Relaxed structures: Pnma TiSi(001) on Pm-3m VIr3(100)

3 cells of TiSi(001) on 5 of VIr3(100), with [010] along [010]; the film is strained by +4.8% and −2.6% in the plane and −0.5% along its normal. The learned potential PET-MAD placed the film on the substrate, for up to three pairs of terminations. DFT then relaxed up to 6 Å on each side of the interface, with the rest of the substrate held and the rest of the film rigid, and the same atoms of each slab alone.

The interface (60 Ir, 30 Si, 30 Ti and 20 V atoms), relaxed in r2SCAN+rVV10:
140
Lattice="3.7997 0 0 0 18.9983 0 0 0 40.32" pbc="T T F"
Ir 1.906 -0.001 7.219
Ir 0.002 1.901 7.218
Ir 1.906 3.799 7.219
Ir 0.002 5.7 7.218
Ir 1.906 7.599 7.219
Ir 0.002 9.5 7.218
Ir 1.906 11.398 7.219
Ir 0.002 13.3 7.218
Ir 1.906 15.198 7.219
Ir 0.002 17.099 7.218
V 0.005 0 8.937
V 0.005 3.8 8.937
V 0.005 7.6 8.937
V 0.005 11.399 8.937
V 0.005 15.199 8.937
Ir 1.898 1.899 9.002
Ir 1.898 5.699 9.002
Ir 1.898 9.498 9.002
Ir 1.898 13.298 9.002
Ir 1.898 17.098 9.002
Ir 1.899 0.001 10.926
Ir 0 1.9 10.926
Ir 1.899 3.8 10.926
Ir 0 5.699 10.926
Ir 1.899 7.6 10.926
Ir 0 9.499 10.926
Ir 1.899 11.4 10.926
Ir 0 13.299 10.926
Ir 1.899 15.199 10.926
Ir 0 17.098 10.926
V 0 0 12.802
Ir 1.9 1.9 12.802
V 0 3.8 12.802
Ir 1.9 5.699 12.802
V 0 7.599 12.802
Ir 1.9 9.499 12.802
V 0 11.399 12.802
Ir 1.9 13.299 12.802
V 0 15.199 12.802
Ir 1.9 17.099 12.802
Ir 1.9 0 14.702
Ir 0 1.9 14.702
Ir 1.9 3.8 14.702
Ir 0 5.699 14.702
Ir 1.9 7.599 14.702
Ir 0 9.499 14.702
Ir 1.9 11.399 14.702
Ir 0 13.299 14.702
Ir 1.9 15.199 14.702
Ir 0 17.099 14.702
V 0 3.787 16.538
V 0 7.608 16.518
V 0 11.416 16.526
V 0 15.202 16.549
Ir 1.9 1.878 16.612
Ir 1.9 5.693 16.6
Ir 1.9 9.511 16.586
Ir 1.9 13.32 16.603
Ir 1.9 17.084 16.619
V 0 18.971 16.561
Ir 0 1.862 18.521
Ir 1.9 3.79 18.534
Ir 0 5.714 18.496
Ir 1.9 7.618 18.494
Ir 0 9.541 18.492
Ir 1.9 11.427 18.493
Ir 0 13.3 18.516
Ir 0 17.073 18.547
Ir 1.9 15.189 18.552
Ir 1.9 18.946 18.562
V 0 7.708 20.223
V 0 3.787 20.283
V 0 11.387 20.282
V 0 15.183 20.33
Ir 1.9 1.852 20.387
Ir 1.9 5.736 20.381
Ir 1.9 9.567 20.404
Ir 1.9 13.261 20.44
V 0 18.916 20.351
Ir 1.9 17.038 20.57
Si 1.9 3.707 21.95
Si 1.901 7.874 22.029
Si 1.9 11.346 22.069
Si 1.9 15.102 22.119
Ti 0.001 6.095 22.219
Ti 0.001 1.613 22.314
Si 1.9 18.764 22.304
Ti 0 13.358 22.386
Ti 0.001 9.675 22.84
Ti 0.001 16.664 22.95
Ti 0.001 3.812 23.697
Si 1.901 5.433 23.698
Si 0.001 18.833 24.488
Ti 1.901 1.614 24.615
Ti 1.901 7.819 24.641
Ti 1.901 14.306 24.606
Si 0.001 12.487 24.698
Si 0.001 6.081 24.92
Si 0.001 9.296 25.628
Ti 1.901 11.091 25.724
Si 0.001 15.695 25.671
Ti 1.901 17.465 25.732
Si 0.001 2.881 25.91
Ti 1.901 4.687 26.006
Ti 0.001 0.564 27.083
Ti 0.001 13.295 27.127
Si 1.901 2.401 27.193
Ti 0.001 7.011 27.208
Si 1.901 8.733 27.193
Si 1.901 15.066 27.193
Ti 0.001 3.798 28.316
Si 1.901 5.568 28.263
Ti 0.001 10.131 28.316
Si 1.901 11.901 28.263
Ti 0.001 16.463 28.316
Si 1.901 18.233 28.263
Ti 1.902 1.559 29.627
Ti 1.902 7.891 29.627
Ti 1.902 14.224 29.627
Si 0.001 6.121 29.653
Si 0.001 12.454 29.653
Si 0.001 18.787 29.653
Si 0 2.935 30.738
Si 0 9.268 30.738
Si 0 15.601 30.738
Ti 1.9 4.707 30.751
Ti 1.9 11.04 30.751
Ti 1.9 17.373 30.751
Ti 0.001 0.592 32.073
Ti 0.001 6.925 32.073
Ti 0.001 13.257 32.073
Si 1.901 2.374 32.269
Si 1.901 8.707 32.269
Si 1.901 15.04 32.269
Ti 0 3.974 33.105
Ti 0 10.307 33.105
Ti 0 16.64 33.105
Si 1.9 5.616 33.19
Si 1.9 11.949 33.19
Si 1.9 18.281 33.19

The strained slab of Pnma TiSi(001) alone (30 Si and 30 Ti atoms), relaxed in r2SCAN+rVV10:
60
Lattice="3.7997 0 0 0 18.9983 0 0 0 24" pbc="T T F"
Si 1.902 2.422 6.504
Si 1.902 8.755 6.504
Si 1.902 15.088 6.504
Ti 0.002 0.794 6.584
Ti 0.002 7.126 6.584
Ti 0.002 13.459 6.584
Si 1.902 5.562 7.431
Si 1.902 11.895 7.432
Si 1.902 18.228 7.432
Ti 0.002 3.72 7.654
Ti 0.002 10.053 7.654
Ti 0.002 16.386 7.654
Ti 1.903 1.51 8.966
Si 0.003 6.073 8.972
Ti 1.903 7.843 8.966
Si 0.003 12.406 8.972
Ti 1.903 14.176 8.966
Si 0.003 18.739 8.972
Si 0.003 2.922 10.064
Ti 1.903 4.691 10.056
Si 0.003 9.255 10.064
Ti 1.903 11.023 10.056
Si 0.003 15.588 10.064
Ti 1.903 17.356 10.056
Ti 0.003 0.587 11.413
Ti 0.003 6.919 11.413
Ti 0.003 13.252 11.413
Si 1.903 2.367 11.465
Si 1.903 8.699 11.465
Si 1.903 15.032 11.465
Si 1.903 5.534 12.535
Si 1.903 11.867 12.535
Si 1.903 18.199 12.535
Ti 0.003 3.764 12.589
Ti 0.003 10.097 12.589
Ti 0.003 16.43 12.589
Ti 1.903 1.525 13.899
Si 0.002 6.087 13.925
Ti 1.903 7.858 13.899
Si 0.002 12.42 13.925
Ti 1.903 14.19 13.899
Si 0.002 18.753 13.925
Si 0.002 2.901 15.01
Ti 1.902 4.673 15.023
Si 0.002 9.234 15.01
Ti 1.902 11.006 15.023
Si 0.002 15.567 15.01
Ti 1.902 17.339 15.023
Ti 0.003 0.558 16.345
Ti 0.003 6.891 16.345
Ti 0.003 13.224 16.345
Si 1.902 2.341 16.541
Si 1.902 8.673 16.541
Si 1.902 15.006 16.541
Ti 0.001 3.94 17.377
Ti 0.001 10.273 17.377
Ti 0.001 16.606 17.377
Si 1.902 5.582 17.462
Si 1.902 11.915 17.462
Si 1.902 18.247 17.462

The interface (60 Ir, 30 Si, 30 Ti and 20 V atoms), relaxed in r2SCAN+rVV10:
140
Lattice="3.7997 0 0 0 18.9983 0 0 0 40.32" pbc="T T F"
Ir 1.901 1.896 7.191
Ir 1.901 5.696 7.191
Ir 1.901 9.495 7.191
Ir 1.901 13.295 7.191
Ir 1.901 17.095 7.191
V 0.007 -0.001 7.301
V 0.007 3.798 7.301
V 0.007 7.598 7.301
V 0.007 11.398 7.301
V 0.007 15.197 7.301
Ir 1.9 -0.002 9.064
Ir 0.001 1.897 9.064
Ir 1.9 3.798 9.064
Ir 0.001 5.696 9.064
Ir 1.9 7.598 9.064
Ir 0.001 9.496 9.064
Ir 1.9 11.397 9.064
Ir 0.001 13.296 9.064
Ir 1.9 15.197 9.064
Ir 0.001 17.095 9.064
Ir 1.898 1.898 10.986
Ir 1.898 5.697 10.986
Ir 1.898 9.497 10.986
Ir 1.898 13.297 10.986
Ir 1.898 17.096 10.986
V 0.003 3.798 11.069
V 0.003 7.597 11.069
V 0.003 11.397 11.069
V 0.003 15.197 11.069
V 0.003 18.996 11.069
Ir 1.9 0 12.899
Ir 0 1.9 12.899
Ir 1.9 3.8 12.899
Ir 0 5.699 12.899
Ir 1.9 7.599 12.899
Ir 0 9.499 12.899
Ir 1.9 11.399 12.899
Ir 0 13.299 12.899
Ir 1.9 15.199 12.899
Ir 0 17.099 12.899
V 0 0 14.799
Ir 1.9 1.9 14.799
V 0 3.8 14.799
Ir 1.9 5.699 14.799
V 0 7.599 14.799
Ir 1.9 9.499 14.799
V 0 11.399 14.799
Ir 1.9 13.299 14.799
V 0 15.199 14.799
Ir 1.9 17.099 14.799
Ir 1.9 0.018 16.687
Ir 0 1.905 16.695
Ir 1.9 3.786 16.683
Ir 0 5.681 16.7
Ir 1.9 7.583 16.707
Ir 0 9.494 16.7
Ir 1.9 11.397 16.696
Ir 0 13.304 16.671
Ir 1.9 15.21 16.661
Ir 0 17.114 16.679
V 0 0.012 18.626
Ir 1.9 1.911 18.632
Ir 1.899 5.588 18.629
V 0 7.536 18.631
Ir 1.899 9.501 18.62
V 0 11.421 18.596
Ir 1.9 13.339 18.556
V 0 15.242 18.586
Ir 1.9 17.132 18.576
V 0 3.772 18.652
Ir 1.9 7.543 20.372
Ir 1.9 11.45 20.402
Ir 0 13.375 20.376
Ir 1.9 15.245 20.426
Ir 0 1.888 20.485
Ir 3.799 5.654 20.463
Ir 0 17.101 20.466
Ir 1.9 18.978 20.477
Ir 0 9.501 20.619
Ir 1.9 3.778 20.736
Si 1.9 9.339 21.997
Si 1.9 1.787 22.129
Si 1.9 13.582 22.069
Si 1.9 17.029 22.09
Ti 0 7.246 22.298
Ti 0 11.797 22.269
Ti 0 0.014 22.395
Si 1.9 5.338 22.545
Ti 0 15.395 22.936
Ti 0 3.233 23.105
Ti 0 9.471 23.715
Si 1.9 11.088 23.707
Si 0 5.515 24.486
Ti 1.9 0.976 24.604
Ti 1.9 7.323 24.6
Ti 1.9 13.477 24.65
Si 0 18.152 24.707
Si 0 11.731 24.939
Si 0 2.354 25.702
Ti 1.9 4.136 25.73
Si 0 14.953 25.654
Ti 1.9 16.746 25.722
Si 0 8.546 25.924
Ti 1.9 10.336 26.02
Ti 0 6.223 27.087
Ti 0 18.954 27.135
Si 1.9 1.726 27.203
Si 1.9 8.059 27.203
Ti 0 12.669 27.224
Si 1.9 14.392 27.203
Ti 3.799 3.123 28.326
Si 1.9 4.893 28.273
Ti 3.799 9.456 28.326
Si 1.9 11.226 28.273
Ti 3.799 15.789 28.326
Si 1.9 17.559 28.273
Ti 1.9 0.884 29.637
Ti 1.9 7.217 29.637
Ti 1.9 13.55 29.637
Si 3.799 5.447 29.663
Si 3.799 11.78 29.663
Si 3.799 18.112 29.663
Si 3.799 2.261 30.748
Si 3.799 8.593 30.748
Si 3.799 14.926 30.748
Ti 1.899 4.033 30.761
Ti 1.899 10.365 30.761
Ti 1.899 16.698 30.761
Ti 0 6.25 32.083
Ti 0 12.583 32.083
Ti 0 18.916 32.083
Si 1.899 1.7 32.279
Si 1.899 8.033 32.279
Si 1.899 14.366 32.279
Ti 3.798 3.3 33.115
Ti 3.798 9.633 33.115
Ti 3.798 15.965 33.115
Si 1.899 4.941 33.2
Si 1.899 11.274 33.2
Si 1.899 17.607 33.2
